Relaxed structures from a DFT study of Cu on Sn's site in free-standing monolayer 1T-SnS2

They can include metastable forms and reference structures, such as a clean host or a free molecule. Learned potentials proposed many of the starting structures, and made any amorphous part.

A slab (CuS72Sn35, charge -1), relaxed in HSE06:
108
Lattice="21.9573 0 0 -10.9787 19.0156 0 0 0 19" pbc="T T F"
S 1.806 1.008 8.05
S 20.151 1.009 8.05
S 0 4.222 7.994
S 3.665 4.219 8.024
S 7.321 4.226 8.044
S 10.979 4.229 8.048
S 14.636 4.226 8.044
S 18.292 4.219 8.024
S -1.832 7.393 8.033
S 1.832 7.393 8.033
S 5.49 7.4 8.044
S 16.467 7.4 8.044
S 0 10.561 8.048
S 5.486 1.045 8.05
S 16.472 1.046 8.05
S 9.149 1.052 8.051
S 12.809 1.052 8.051
S 9.15 7.407 8.051
S 12.807 7.407 8.051
S -3.659 10.565 8.053
S 3.659 10.565 8.053
S 7.324 10.584 8.062
S 10.979 10.59 8.069
S 14.634 10.584 8.062
S -5.489 13.735 8.065
S -1.83 13.729 8.057
S 1.83 13.729 8.057
S 5.489 13.735 8.065
S 9.163 13.781 8.093
S 12.795 13.781 8.093
S -7.314 16.887 8.06
S -3.657 16.895 8.056
S 0 16.897 8.055
S 3.657 16.896 8.056
S 7.315 16.888 8.061
S 10.979 17.062 8.19
Sn 1.807 3.095 9.438
Sn 20.15 3.094 9.439
Cu 0 0 9.5
Sn 3.597 -0.001 9.501
Sn 7.301 0 9.5
Sn 10.979 0 9.5
Sn 14.657 0 9.5
Sn 18.36 0.001 9.501
Sn 5.473 3.154 9.486
Sn 9.144 3.168 9.495
Sn 12.813 3.168 9.494
Sn 16.484 3.155 9.486
Sn 0 6.299 9.466
Sn 3.649 6.311 9.481
Sn 7.315 6.337 9.491
Sn 10.979 6.344 9.496
Sn 14.643 6.337 9.491
Sn 18.308 6.311 9.481
Sn -5.489 9.508 9.5
Sn -1.828 9.493 9.495
Sn 1.828 9.493 9.494
Sn 5.489 9.508 9.5
Sn 9.151 9.523 9.505
Sn 12.807 9.523 9.505
Sn -7.329 12.705 9.519
Sn -3.664 12.678 9.509
Sn 0 12.672 9.504
Sn 3.664 12.678 9.509
Sn 7.33 12.705 9.519
Sn 10.979 12.716 9.534
Sn -1.834 15.848 9.506
Sn 1.835 15.848 9.506
Sn -5.505 15.861 9.515
Sn 5.506 15.861 9.515
Sn -9.171 15.922 9.562
Sn 9.172 15.921 9.563
S 0 1.954 10.81
S 3.664 2.128 10.94
S 7.322 2.12 10.944
S 10.979 2.119 10.945
S 14.636 2.12 10.944
S 18.293 2.128 10.941
S -1.816 5.235 10.907
S 1.816 5.235 10.907
S 5.49 5.281 10.935
S 9.149 5.287 10.943
S 12.808 5.287 10.943
S 16.468 5.281 10.935
S -3.655 8.432 10.938
S 0 8.426 10.931
S 3.655 8.432 10.938
S 7.319 8.451 10.946
S 14.638 8.451 10.946
S -1.828 11.609 10.949
S 1.829 11.609 10.949
S -1.83 17.963 10.949
S 1.83 17.963 10.949
S 10.979 8.454 10.951
S -5.488 11.615 10.956
S 5.489 11.615 10.956
S 9.147 11.623 10.967
S 12.811 11.623 10.967
S -7.314 14.796 10.977
S -3.657 14.789 10.956
S 0 14.787 10.952
S 3.658 14.79 10.956
S 7.314 14.796 10.977
S 10.979 14.793 11.006
S -9.172 18.006 10.951
S -5.492 17.97 10.951
S 5.493 17.97 10.951
S 9.174 18.007 10.951

A slab (CuS72Sn35, charge -2, net moment 1 μB), relaxed in r2SCAN+rVV10:
108
Lattice="21.931 0 0 -10.9655 18.9928 0 0 0 19" pbc="T T F"
S 1.969 1.136 7.816
S 5.545 1.059 7.959
S 9.173 1.056 8.021
S -0.028 4.227 7.954
S 7.341 4.239 8.004
S 10.988 4.224 8.043
S 3.69 4.273 7.957
S -1.835 7.387 8.02
S 1.825 7.403 7.998
S 5.501 7.417 8.02
S 9.152 7.405 8.043
S 12.803 7.393 8.048
S 16.456 7.38 8.044
S -3.659 10.551 8.036
S -0.007 10.554 8.031
S 3.652 10.559 8.041
S 14.617 10.564 8.046
S -5.488 13.712 8.023
S -1.83 13.71 8.032
S -7.319 16.855 7.959
S -3.643 16.873 8
S 0.004 16.876 8.041
S 12.817 1.046 8.064
S 16.489 1.022 8.122
S 14.639 4.207 8.064
S 18.284 4.185 8.057
S 7.315 10.578 8.065
S 10.963 10.577 8.068
S 1.822 13.714 8.054
S 5.469 13.723 8.084
S 12.765 13.744 8.063
S 9.13 13.77 8.127
S 3.653 16.867 8.082
S 7.283 16.866 8.127
S 20.164 0.938 8.158
S 10.894 16.994 8.164
Sn 3.563 0.036 9.35
Sn 1.811 3.067 9.346
Sn 5.468 3.158 9.425
Cu 0.004 0.005 9.491
Sn 7.286 0.01 9.458
Sn 10.966 0 9.505
Sn -1.768 3.06 9.494
Sn 16.487 3.132 9.545
Sn 9.139 3.165 9.487
Sn 12.81 3.16 9.521
Sn -3.631 6.29 9.499
Sn 0.011 6.28 9.452
Sn 3.651 6.306 9.456
Sn 7.31 6.333 9.486
Sn 10.973 6.336 9.506
Sn 14.636 6.323 9.509
Sn -5.483 9.497 9.503
Sn -1.828 9.479 9.495
Sn 1.824 9.478 9.487
Sn 5.483 9.497 9.505
Sn 9.141 9.515 9.522
Sn 12.793 9.516 9.511
Sn -7.335 12.705 9.504
Sn -3.671 12.672 9.496
Sn -0.008 12.658 9.503
Sn 3.656 12.66 9.524
Sn -1.845 15.834 9.487
Sn 1.826 15.829 9.523
Sn -9.199 15.933 9.501
Sn -5.522 15.863 9.456
Sn 3.68 18.984 9.548
Sn 7.314 12.689 9.551
Sn 10.954 12.714 9.551
Sn 5.497 15.836 9.582
Sn 9.154 15.928 9.654
Sn 7.405 18.959 9.65
S 0.07 1.996 10.831
S -9.2 18.057 10.835
S 3.681 2.126 10.875
S 7.311 2.126 10.925
S -1.799 5.248 10.937
S 1.834 5.223 10.877
S 5.496 5.27 10.924
S 0.002 8.415 10.938
S 3.65 8.415 10.944
S -7.32 14.811 10.942
S -3.676 14.787 10.94
S -1.853 17.947 10.945
S -5.525 17.971 10.88
S 10.961 2.118 10.969
S 14.611 2.122 11.006
S 18.286 2.14 11.039
S 9.144 5.28 10.956
S 12.797 5.284 10.976
S 16.454 5.282 10.98
S -3.652 8.429 10.958
S 7.314 8.434 10.969
S 10.974 8.44 10.977
S 14.624 8.443 10.969
S -5.491 11.615 10.96
S -1.839 11.6 10.959
S 1.813 11.588 10.967
S 5.465 11.577 10.99
S 9.141 11.592 11.009
S 12.801 11.609 10.984
S 7.277 14.722 11.048
S -0.023 14.77 10.967
S 3.625 14.756 11.005
S 10.995 14.768 11.045
S 1.794 17.938 10.989
S 5.422 17.936 11.045
S 8.996 17.859 11.184

A slab (CuS72Sn35, charge -2, net moment 1 μB), relaxed in r2SCAN+rVV10:
108
Lattice="21.931 0 0 -10.9655 18.9928 0 0 0 19" pbc="T T F"
S 19.964 1.136 7.831
S 12.761 1.056 8.022
S 16.389 1.058 7.969
S 0.025 4.226 7.964
S 10.945 4.223 8.04
S 14.593 4.236 8.009
S 18.243 4.269 7.969
S -1.826 7.398 8
S 1.834 7.384 8.02
S 5.475 7.378 8.042
S 9.128 7.392 8.045
S 12.78 7.403 8.04
S 16.431 7.413 8.02
S -3.651 10.556 8.034
S 0.008 10.552 8.027
S 3.659 10.55 8.034
S 7.313 10.562 8.044
S -1.82 13.712 8.045
S 1.832 13.71 8.029
S 5.488 13.712 8.023
S -0.001 16.876 8.036
S 3.645 16.874 8.003
S 7.318 16.857 7.963
S 5.44 1.024 8.113
S 9.115 1.047 8.056
S 3.644 4.183 8.058
S 7.29 4.207 8.06
S 10.967 10.575 8.062
S 14.616 10.574 8.056
S -5.468 13.721 8.069
S 9.163 13.742 8.058
S 12.798 13.767 8.113
S -7.284 16.867 8.111
S -3.652 16.867 8.069
S 1.758 0.941 8.159
S 11.03 16.993 8.154
Sn 18.371 0.034 9.362
Sn 20.121 3.066 9.364
Sn 16.464 3.156 9.434
Cu -0.001 0 9.499
Sn 10.965 0 9.501
Sn 14.646 0.009 9.464
Sn 1.767 3.061 9.501
Sn 5.443 3.13 9.541
Sn 9.12 3.159 9.515
Sn 12.791 3.164 9.487
Sn -0.01 6.28 9.457
Sn 3.631 6.289 9.498
Sn 7.294 6.322 9.506
Sn 10.957 6.335 9.503
Sn 14.621 6.332 9.486
Sn 18.28 6.304 9.462
Sn -5.483 9.496 9.5
Sn -1.824 9.477 9.484
Sn 1.828 9.478 9.492
Sn 5.483 9.496 9.5
Sn 9.137 9.514 9.508
Sn 12.789 9.515 9.516
Sn -7.314 12.688 9.537
Sn -3.655 12.66 9.513
Sn 0.008 12.657 9.498
Sn 3.671 12.67 9.494
Sn 7.334 12.703 9.501
Sn 10.976 12.712 9.542
Sn -1.826 15.828 9.514
Sn 1.846 15.833 9.486
Sn 5.522 15.861 9.459
Sn 9.199 15.931 9.498
Sn -3.681 18.983 9.536
Sn -5.498 15.836 9.565
Sn -9.156 15.926 9.635
Sn -7.406 18.958 9.637
S -0.065 2 10.846
S 9.207 18.051 10.84
S 14.618 2.125 10.931
S 18.249 2.125 10.889
S -1.833 5.225 10.886
S 1.802 5.25 10.941
S 16.434 5.27 10.93
S -3.651 8.417 10.943
S -0.002 8.417 10.938
S 3.675 14.785 10.94
S 7.322 14.809 10.942
S 1.85 17.945 10.945
S 5.525 17.968 10.887
S 3.647 2.135 11.036
S 7.32 2.118 10.998
S 10.966 2.117 10.966
S 5.477 5.28 10.977
S 9.134 5.282 10.972
S 12.785 5.28 10.955
S 3.652 8.43 10.956
S 7.307 8.442 10.967
S 10.957 8.44 10.973
S 14.616 8.436 10.965
S -5.466 11.579 10.979
S -1.815 11.589 10.96
S 1.838 11.6 10.955
S 5.491 11.614 10.958
S 9.131 11.608 10.98
S 12.791 11.594 10.999
S -7.278 14.723 11.03
S -3.628 14.756 10.991
S 0.021 14.769 10.961
S 10.94 14.766 11.035
S -5.424 17.933 11.031
S -1.796 17.936 10.979
S -8.998 17.855 11.169

A slab (CuS72Sn35, charge -2, net moment 3 μB), relaxed in r2SCAN+rVV10:
108
Lattice="21.931 0 0 -10.9655 18.9928 0 0 0 19" pbc="T T F"
S 12.799 1.041 8.028
S 9.127 1.052 8.042
S 16.47 1.051 8.028
S 0.011 4.23 8.029
S 7.311 4.22 8.044
S 10.953 4.226 8.031
S 14.639 4.222 8.027
S 18.288 4.211 8.035
S -1.824 7.386 8.04
S 1.829 7.373 8.041
S 5.474 7.381 8.041
S 9.137 7.373 8.031
S 12.794 7.388 8.029
S 16.46 7.372 8.032
S -3.642 10.558 8.04
S -0.011 10.557 8.04
S 3.663 10.554 8.034
S 7.3 10.563 8.029
S 10.977 10.564 8.027
S 14.613 10.568 8.032
S -5.483 13.722 8.04
S -1.828 13.706 8.041
S 1.823 13.715 8.034
S 5.483 13.707 8.022
S 9.144 13.738 8.028
S 12.791 13.733 8.035
S -7.297 16.886 8.029
S -3.667 16.89 8.042
S 0.006 16.886 8.035
S 3.645 16.887 8.022
S 7.314 16.883 8.006
S 1.746 1.01 8.095
S 5.463 1.044 8.052
S 20.195 1.002 8.082
S 3.634 4.209 8.051
S 10.964 16.988 8.083
Cu 0 0.001 9.5
Sn 3.581 0.001 9.512
Sn 7.284 0.001 9.512
Sn 10.966 0.001 9.5
Sn 14.647 0 9.489
Sn 18.35 -0.001 9.488
Sn -1.79 3.101 9.5
Sn 1.791 3.102 9.512
Sn 5.461 3.154 9.517
Sn 9.132 3.163 9.504
Sn 12.801 3.162 9.492
Sn 16.471 3.152 9.493
Sn -3.641 6.308 9.5
Sn 0.001 6.306 9.507
Sn 3.643 6.309 9.511
Sn 7.305 6.328 9.504
Sn 10.967 6.332 9.494
Sn 14.629 6.327 9.492
Sn -5.483 9.497 9.501
Sn -1.828 9.489 9.509
Sn 1.827 9.489 9.508
Sn 5.483 9.497 9.5
Sn 9.139 9.504 9.492
Sn 12.793 9.505 9.492
Sn -7.324 12.685 9.501
Sn -3.663 12.667 9.509
Sn -0.001 12.662 9.506
Sn 3.661 12.666 9.496
Sn 7.323 12.684 9.489
Sn 10.964 12.688 9.494
Sn -5.506 15.842 9.508
Sn -1.835 15.831 9.509
Sn 1.834 15.831 9.496
Sn 5.505 15.84 9.483
Sn -9.175 15.892 9.501
Sn 9.174 15.891 9.488
S 0.002 2.006 10.918
S 7.331 14.784 10.949
S -9.23 17.992 10.918
S 5.503 17.95 10.948
S 9.218 17.983 10.906
S 3.652 2.111 10.994
S 7.32 2.107 10.978
S 10.959 2.108 10.965
S 14.633 2.104 10.958
S 18.263 2.107 10.971
S -1.825 5.261 10.966
S 1.822 5.255 10.972
S 5.483 5.287 10.978
S 9.143 5.278 10.967
S 12.793 5.287 10.96
S 16.448 5.272 10.961
S -3.647 8.426 10.969
S -0.011 8.43 10.973
S 3.666 8.431 10.971
S 7.303 8.44 10.966
S 10.976 8.437 10.96
S 14.607 8.435 10.962
S -5.494 11.622 10.97
S -1.829 11.606 10.972
S 1.829 11.621 10.97
S 5.492 11.613 10.958
S 9.136 11.62 10.959
S 12.79 11.608 10.961
S -7.323 14.784 10.966
S -3.673 14.772 10.974
S 0.013 14.768 10.969
S 3.655 14.774 10.956
S 10.955 14.764 10.972
S -5.504 17.943 10.973
S 1.838 17.942 10.958
S -1.833 17.953 10.972

A slab (CuS72Sn35, charge -2, net moment 1 μB), relaxed in HSE06:
108
Lattice="21.9573 0 0 -10.9787 19.0156 0 0 0 19" pbc="T T F"
S 1.992 1.152 7.821
S 5.557 1.065 7.965
S 9.187 1.061 8.028
S -0.028 4.228 7.971
S 7.355 4.247 8.018
S 3.7 4.28 7.967
S -1.84 7.389 8.026
S 1.827 7.407 8
S 5.512 7.425 8.029
S -3.667 10.56 8.036
S -0.009 10.564 8.025
S 3.657 10.57 8.04
S -5.499 13.728 8.024
S -1.835 13.726 8.024
S 1.824 13.731 8.049
S -7.331 16.878 7.966
S -3.65 16.895 7.998
S 0.004 16.899 8.04
S 16.506 1.025 8.146
S 12.835 1.051 8.078
S 11.005 4.231 8.063
S 14.659 4.212 8.091
S 18.304 4.187 8.081
S 9.167 7.415 8.063
S 12.82 7.401 8.073
S 16.473 7.385 8.062
S 7.327 10.589 8.077
S 10.977 10.588 8.088
S 14.632 10.573 8.06
S 5.476 13.739 8.089
S 9.139 13.782 8.142
S 12.778 13.758 8.077
S 3.658 16.889 8.09
S 7.287 16.886 8.14
S 20.17 0.946 8.173
S 10.903 16.993 8.168
Sn 3.572 0.038 9.346
Sn 7.298 0.011 9.445
Sn 1.818 3.075 9.35
Sn 5.479 3.164 9.418
Sn 0.011 6.288 9.445
Sn 3.658 6.315 9.446
Sn -5.528 15.882 9.442
Cu 0.004 0.004 9.491
Sn 10.979 0 9.495
Sn -1.768 3.064 9.501
Sn 9.153 3.17 9.485
Sn 12.827 3.164 9.526
Sn -3.635 6.297 9.5
Sn 7.321 6.342 9.486
Sn 10.988 6.344 9.513
Sn 14.655 6.33 9.52
Sn -5.489 9.508 9.497
Sn -1.83 9.49 9.477
Sn 1.825 9.49 9.467
Sn 5.489 9.508 9.496
Sn 9.153 9.527 9.526
Sn 12.809 9.527 9.518
Sn -7.343 12.719 9.497
Sn -3.676 12.686 9.475
Sn -0.009 12.672 9.479
Sn 3.657 12.674 9.507
Sn 7.32 12.701 9.546
Sn 1.826 15.846 9.507
Sn -1.848 15.852 9.466
Sn -9.211 15.952 9.497
Sn 3.681 19.005 9.548
Sn 16.507 3.134 9.557
Sn 10.967 12.729 9.552
Sn 5.5 15.853 9.579
Sn 9.16 15.942 9.649
Sn 7.408 18.978 9.654
S 0.076 2.02 10.829
S -9.192 18.071 10.824
S 3.692 2.131 10.858
S 7.322 2.126 10.903
S 1.841 5.236 10.855
S -1.799 5.259 10.921
S 5.503 5.278 10.904
S 9.155 5.285 10.943
S -3.653 8.444 10.935
S 0.002 8.429 10.907
S 3.652 8.428 10.915
S -5.493 11.632 10.933
S -1.84 11.616 10.921
S 1.812 11.602 10.93
S -7.325 14.829 10.917
S -3.679 14.804 10.905
S -0.026 14.785 10.93
S -5.525 17.992 10.851
S -1.855 17.965 10.914
S 10.974 2.117 10.952
S 14.627 2.12 10.997
S 18.31 2.139 11.033
S 12.813 5.29 10.969
S 16.478 5.29 10.973
S 7.32 8.446 10.952
S 10.987 8.452 10.968
S 14.646 8.457 10.958
S 5.466 11.59 10.963
S 9.15 11.608 10.994
S 12.819 11.627 10.969
S 7.277 14.734 11.029
S 3.622 14.769 10.976
S 11.007 14.788 11.027
S 1.791 17.954 10.964
S 5.42 17.951 11.031
S 8.985 17.863 11.179

A slab (CuS72Sn35, charge +2, net moment 1 μB), relaxed in HSE06:
108
Lattice="21.9573 0 0 -10.9787 19.0156 0 0 0 19" pbc="T T F"
S 0.988 1.107 7.858
S 20.97 1.107 7.859
S 9.131 1.047 8.088
S 12.827 1.047 8.088
S 7.28 4.202 8.08
S 10.979 4.211 8.066
S 14.678 4.202 8.08
S 5.463 7.378 8.1
S 9.138 7.377 8.066
S 12.819 7.377 8.066
S 16.494 7.378 8.1
S -3.659 10.575 8.112
S 0 10.579 8.135
S 3.659 10.575 8.112
S 7.312 10.553 8.08
S 10.979 10.552 8.068
S 14.646 10.553 8.08
S -5.493 13.735 8.094
S -1.832 13.746 8.117
S 1.832 13.746 8.116
S 5.493 13.735 8.094
S 9.143 13.716 8.058
S 12.814 13.716 8.058
S -3.673 16.912 8.135
S 0 16.904 8.113
S 3.673 16.912 8.135
S 10.979 16.851 8.061
S -7.298 16.956 8.137
S 7.298 16.956 8.136
S 5.392 1.006 8.162
S 16.565 1.006 8.162
S 3.553 4.179 8.161
S 18.404 4.179 8.162
S 0 4.389 8.185
S -1.824 7.432 8.16
S 1.824 7.432 8.16
Sn 10.979 -0.002 9.547
Sn 5.465 3.171 9.544
Sn 9.145 3.171 9.523
Sn 12.813 3.171 9.523
Sn 16.492 3.171 9.544
Sn 7.316 6.332 9.527
Sn 10.979 6.33 9.51
Sn 14.642 6.332 9.527
Sn 9.15 9.49 9.52
Sn 12.808 9.49 9.52
Sn 7.321 12.655 9.536
Sn 10.979 12.652 9.521
Sn 14.636 12.655 9.536
Sn 9.149 15.801 9.497
Sn 12.809 15.801 9.497
Cu 10.979 18.96 9.533
Sn -3.66 6.384 9.592
Sn 3.661 6.384 9.592
Sn 5.496 9.514 9.552
Sn 16.462 9.514 9.552
Sn -1.841 9.553 9.593
Sn 1.841 9.553 9.593
Sn -3.658 12.674 9.561
Sn 0 12.689 9.572
Sn 3.658 12.674 9.561
Sn -5.464 15.792 9.567
Sn -1.82 15.84 9.574
Sn 1.82 15.84 9.574
Sn 5.465 15.792 9.567
Sn -3.617 19.009 9.576
Sn 3.617 19.009 9.576
Sn -1.743 3.336 9.718
Sn 1.743 3.336 9.718
Sn 0 6.465 9.657
Sn -7.145 18.881 9.781
Sn 7.145 18.881 9.781
S -9.299 18.07 10.769
S 9.299 18.07 10.769
S 0 2.147 11.007
S 3.57 2.065 10.97
S 7.292 2.103 10.99
S 10.979 2.111 10.976
S 14.666 2.103 10.99
S 18.387 2.065 10.97
S 5.475 5.263 10.998
S 9.143 5.268 10.969
S 12.815 5.268 10.969
S 16.482 5.263 10.998
S 7.324 8.439 10.982
S 10.979 8.435 10.968
S 14.634 8.439 10.982
S -3.681 8.486 11.035
S 3.681 8.486 11.035
S -5.506 11.635 11.003
S -1.837 11.65 11.034
S 1.837 11.65 11.034
S 5.506 11.635 11.003
S 9.154 11.616 10.975
S 12.803 11.616 10.975
S -7.344 14.81 10.99
S -3.658 14.778 11.026
S 0 14.797 11.031
S 3.658 14.778 11.026
S 7.344 14.81 10.989
S 10.979 14.793 10.967
S -1.817 17.96 11.023
S 1.817 17.96 11.023
S -1.845 5.386 11.124
S 1.845 5.386 11.124
S 0 8.533 11.081
S -5.406 17.883 11.142
S 5.406 17.883 11.142

A slab (CuS72Sn35, charge +1, net moment 2 μB), relaxed in HSE06:
108
Lattice="21.9573 0 0 -10.9787 19.0156 0 0 0 19" pbc="T T F"
S 10.98 16.774 7.903
S 5.427 1.059 8.048
S 9.131 1.051 8.046
S 12.826 1.051 8.046
S 16.53 1.06 8.049
S 7.3 4.214 8.045
S 10.979 4.214 8.039
S 14.657 4.215 8.045
S 5.48 7.386 8.047
S 9.145 7.377 8.036
S 12.813 7.377 8.036
S 16.478 7.386 8.047
S 10.979 10.533 8.02
S 7.314 10.55 8.035
S 14.644 10.55 8.036
S -5.5 13.737 8.046
S 5.5 13.738 8.046
S 9.146 13.695 7.991
S 12.812 13.694 7.991
S -7.341 16.91 8.028
S 7.342 16.911 8.029
S 0 4.247 8.114
S 3.624 4.208 8.067
S 18.334 4.208 8.068
S -1.825 7.4 8.074
S 1.825 7.4 8.074
S -3.66 10.571 8.055
S 0 10.574 8.062
S 3.66 10.572 8.055
S -1.834 13.746 8.056
S 1.835 13.746 8.056
S -3.677 16.912 8.052
S 0 16.909 8.057
S 3.678 16.913 8.052
S 1.6 1.007 8.244
S 20.357 1.007 8.245
Sn 9.149 15.789 9.425
Sn 12.809 15.787 9.424
Cu 0 0 9.496
Sn 3.619 0 9.497
Sn 7.297 0 9.498
Sn 10.979 0 9.499
Sn 14.66 0 9.498
Sn 18.339 0.001 9.498
Sn 5.479 3.169 9.504
Sn 9.144 3.163 9.489
Sn 12.813 3.163 9.489
Sn 16.478 3.169 9.505
Sn 7.317 6.33 9.492
Sn 10.979 6.324 9.488
Sn 14.64 6.33 9.493
Sn -3.663 6.358 9.511
Sn 0 6.378 9.545
Sn 3.664 6.358 9.511
Sn -5.489 9.508 9.498
Sn -1.832 9.529 9.514
Sn 1.833 9.529 9.514
Sn 5.489 9.508 9.498
Sn 9.146 9.487 9.482
Sn 12.811 9.487 9.482
Sn 10.979 12.638 9.452
Sn -3.661 12.686 9.504
Sn 0 12.691 9.508
Sn 3.661 12.686 9.504
Sn 7.315 12.658 9.485
Sn 14.643 12.658 9.486
Sn -5.499 15.847 9.492
Sn 5.5 15.847 9.492
Sn -1.834 15.853 9.508
Sn 1.834 15.853 9.508
Sn -1.83 3.227 9.572
Sn 1.829 3.227 9.571
S -9.379 18.011 10.749
S 9.379 18.012 10.75
S 7.301 2.103 10.944
S 10.979 2.107 10.941
S 14.657 2.103 10.944
S 9.144 5.27 10.94
S 12.813 5.27 10.94
S 7.318 8.445 10.941
S 10.979 8.442 10.934
S 14.639 8.445 10.941
S -5.499 11.63 10.95
S 5.499 11.63 10.949
S 9.153 11.616 10.922
S 12.804 11.616 10.922
S -7.355 14.808 10.929
S 7.356 14.808 10.929
S 10.979 14.77 10.883
S -5.552 17.957 10.947
S 5.552 17.957 10.947
S 3.637 2.105 10.967
S 18.32 2.105 10.968
S -1.833 5.321 11.005
S 1.833 5.321 11.005
S 5.479 5.278 10.95
S 16.478 5.278 10.951
S -3.665 8.465 10.961
S 0 8.483 10.976
S 3.665 8.465 10.96
S -1.834 11.639 10.96
S 1.834 11.639 10.96
S -3.678 14.801 10.952
S 0 14.802 10.958
S 3.679 14.801 10.951
S -1.848 17.965 10.951
S 1.848 17.965 10.95
S 0 2.245 11.097

A slab (CuS72Sn35, charge +1), relaxed in HSE06:
108
Lattice="21.9573 0 0 -10.9787 19.0156 0 0 0 19" pbc="T T F"
S 20.144 1.243 7.9
S 18.225 4.358 7.913
S 9.11 1.049 8.015
S 12.83 1.06 7.98
S 16.58 1.065 8.021
S 7.26 4.19 8.024
S 10.952 4.211 7.994
S 14.629 4.227 7.979
S 0.048 4.314 8.047
S -1.848 7.448 7.985
S 1.838 7.42 8.035
S 5.477 7.383 8.003
S 9.128 7.367 8.003
S 12.791 7.382 7.995
S 16.436 7.434 7.975
S 7.316 10.53 8
S 10.974 10.534 8.022
S 14.629 10.544 8.006
S -3.671 10.579 7.981
S 0.007 10.586 7.983
S 3.666 10.568 7.99
S -5.487 13.722 8.004
S -1.826 13.749 7.985
S 1.842 13.747 7.973
S 5.502 13.724 7.978
S 9.145 13.663 8.03
S 0.002 16.91 7.982
S 3.689 16.911 7.976
S 7.345 16.9 8.001
S 3.585 4.222 8.071
S 12.841 13.666 8.052
S 11.017 16.678 8.055
S -7.303 16.933 8.126
S -3.679 16.906 8.051
S 5.34 0.984 8.173
S 0.054 1.012 8.691
Sn 12.8 3.163 9.434
Sn 16.441 3.178 9.431
Sn -1.974 3.421 9.356
Sn 10.966 6.323 9.448
Sn 14.611 6.343 9.439
Sn 18.233 6.44 9.432
Sn 16.44 9.529 9.449
Sn -1.845 9.576 9.431
Sn -3.656 12.68 9.437
Sn 0.013 12.71 9.426
Sn 3.681 12.702 9.427
Sn 5.525 15.833 9.431
Sn 1.855 15.857 9.424
Sn 0.025 19.006 9.436
Sn 3.687 19.004 9.429
Sn 5.474 3.148 9.504
Sn 9.14 3.157 9.459
Sn 7.316 6.329 9.459
Sn 3.691 6.437 9.492
Sn -0.04 6.484 9.464
Sn 5.504 9.533 9.453
Sn 9.146 9.489 9.467
Sn 12.793 9.489 9.47
Sn 1.839 9.577 9.452
Sn 10.975 12.643 9.498
Sn 14.629 12.634 9.483
Sn 7.331 12.657 9.457
Sn -5.472 15.766 9.498
Sn -1.808 15.843 9.452
Sn 9.183 15.805 9.478
Sn 12.786 15.772 9.527
Sn 7.362 18.937 9.546
Sn -3.618 18.987 9.515
Sn 1.835 3.521 9.676
Sn -7.17 18.794 9.83
Cu 11.03 18.244 10.04
S -0.018 2.007 10.545
S 18.369 2.2 10.842
S 3.512 2.117 10.906
S 7.298 2.098 10.941
S 10.978 2.097 10.889
S 14.65 2.108 10.879
S 5.448 5.272 10.924
S 9.126 5.253 10.905
S 12.801 5.259 10.891
S 16.467 5.292 10.875
S -1.846 5.365 10.904
S 7.297 8.421 10.909
S 10.964 8.405 10.913
S 14.635 8.427 10.906
S -3.665 8.489 10.898
S -0.017 8.534 10.913
S 3.662 8.506 10.927
S -5.471 11.605 10.91
S -1.82 11.65 10.89
S 5.482 11.62 10.9
S 9.134 11.564 10.932
S 12.808 11.56 10.943
S 1.838 11.662 10.892
S -7.283 14.719 10.946
S 7.307 14.748 10.899
S -3.622 14.763 10.92
S 0.025 14.802 10.888
S 3.673 14.804 10.879
S -1.775 17.951 10.92
S 1.849 17.964 10.88
S 5.464 17.961 10.913
S 10.975 14.698 10.991
S 9.043 17.861 10.994
S 1.798 5.485 11.067
S -9.006 17.822 11.097
S -5.312 17.869 11.1
